Relaxed structures from a DFT study of gaseous MeNHNH2; name: methylhydrazine

They can include metastable forms and fragments. An ion may have rearranged or come apart. Learned potentials proposed many of the starting structures.

The neutral form of the molecule with SMILES CNN (1 C, 6 H and 2 N atoms, singlet), relaxed in ωB97X-D3(BJ):
9
pbc="F F F"
C -0.971 -0.006 -0.135
N 0.18 0.028 0.752
N 1.426 0.101 0.077
H -1.071 0.959 -0.641
H -0.904 -0.792 -0.907
H -1.875 -0.176 0.455
H 0.206 -0.802 1.329
H 1.385 -0.387 -0.817
H 1.624 1.076 -0.113

The cation of the molecule with SMILES CNN (1 C, 6 H and 2 N atoms, charge +1, doublet), relaxed in ωB97X-D3(BJ):
9
pbc="F F F"
C -0.928 -0.494 -0.315
N 0.207 -0.106 0.511
N 1.119 0.723 0.063
H -1.373 0.399 -0.756
H -0.6 -1.182 -1.099
H -1.657 -0.984 0.328
H 0.455 -0.634 1.34
H 0.893 1.293 -0.743
H 1.884 0.985 0.672

The neutral form of the molecule with SMILES [CH2]NN (1 C, 5 H and 2 N atoms, doublet), relaxed in ωB97X-D3(BJ):
8
pbc="F F F"
C 1.105 0.022 -0.057
N -0.124 0.401 0.449
N -1.298 -0.109 -0.146
H 1.219 -1.023 -0.322
H 1.963 0.578 0.302
H -0.229 1.381 0.66
H -1.49 -1.019 0.258
H -1.145 -0.23 -1.144

The cation of the molecule with SMILES [CH2]NN (1 C, 5 H and 2 N atoms, charge +1, singlet), relaxed in ωB97X-D3(BJ):
8
pbc="F F F"
C 1.138 -0.09 0.154
N -0.029 0.419 0.1
N -1.215 -0.247 -0.006
H 1.272 -1.158 0.019
H 1.976 0.568 0.347
H -0.14 1.42 0.256
H -1.102 -1.197 -0.34
H -1.9 0.285 -0.53

The anion of the molecule with SMILES [CH2]NN (1 C, 5 H and 2 N atoms, charge -1, singlet), relaxed in ωB97X-D3(BJ):
8
pbc="F F F"
C 1.531 0.219 0.291
N 0.759 -0.509 0.969
N -1.539 -0.036 -0.546
H 2.596 0.327 0.557
H 1.176 0.774 -0.59
H -0.215 -0.438 0.498
H -2.324 0.466 -0.125
H -1.986 -0.803 -1.053

The neutral form of the molecule with SMILES CN[NH] (1 C, 5 H and 2 N atoms, doublet), relaxed in ωB97X-D3(BJ):
8
pbc="F F F"
C 0.625 0.579 0.382
N -0.43 -0.066 -0.371
N -0.955 -1.171 0.171
H 0.287 0.695 1.413
H 0.824 1.564 -0.044
H 1.549 -0.011 0.382
H -0.362 0.003 -1.378
H -1.538 -1.593 -0.554

The cation of the molecule with SMILES CN[NH] (1 C, 5 H and 2 N atoms, charge +1, singlet), relaxed in ωB97X-D3(BJ):
8
pbc="F F F"
C 0.654 0.565 0.423
N -0.268 -0.253 -0.374
N -1.161 -0.904 0.142
H 0.378 0.459 1.469
H 0.56 1.598 0.078
H 1.666 0.204 0.227
H -0.124 -0.253 -1.395
H -1.704 -1.416 -0.57

The anion of the molecule with SMILES CN[NH] (1 C, 5 H and 2 N atoms, charge -1, singlet), relaxed in ωB97X-D3(BJ):
8
pbc="F F F"
C 0.511 0.569 0.394
N -0.474 0.027 -0.528
N -0.638 -1.402 -0.315
H 0.086 0.603 1.404
H 0.791 1.595 0.097
H 1.423 -0.055 0.449
H -0.077 0.147 -1.458
H -1.621 -1.484 -0.042
